Relaxed structures from a DFT study of a free-standing 0.5 nm thick (100) film of Nb (Im-3m); 3 atomic layers

They can include metastable forms, forms that only their symmetry keeps from distorting, and reference structures, such as a clean host or a free molecule. Many lattices were held, and may come from another functional.

A film (3 Nb atoms), relaxed in PBEsol:
3
Lattice="3.3199 0 0 0 3.3199 0 0 0 18.3" pbc="T T F"
Nb 0 0 7.728
Nb 1.66 1.66 9.15
Nb 0 0 10.572

A film (3 Nb atoms), relaxed in r2SCAN:
3
Lattice="3.3199 0 0 0 3.3199 0 0 0 18.3" pbc="T T F"
Nb 0 0 7.709
Nb 1.66 1.66 9.15
Nb 0 0 10.591
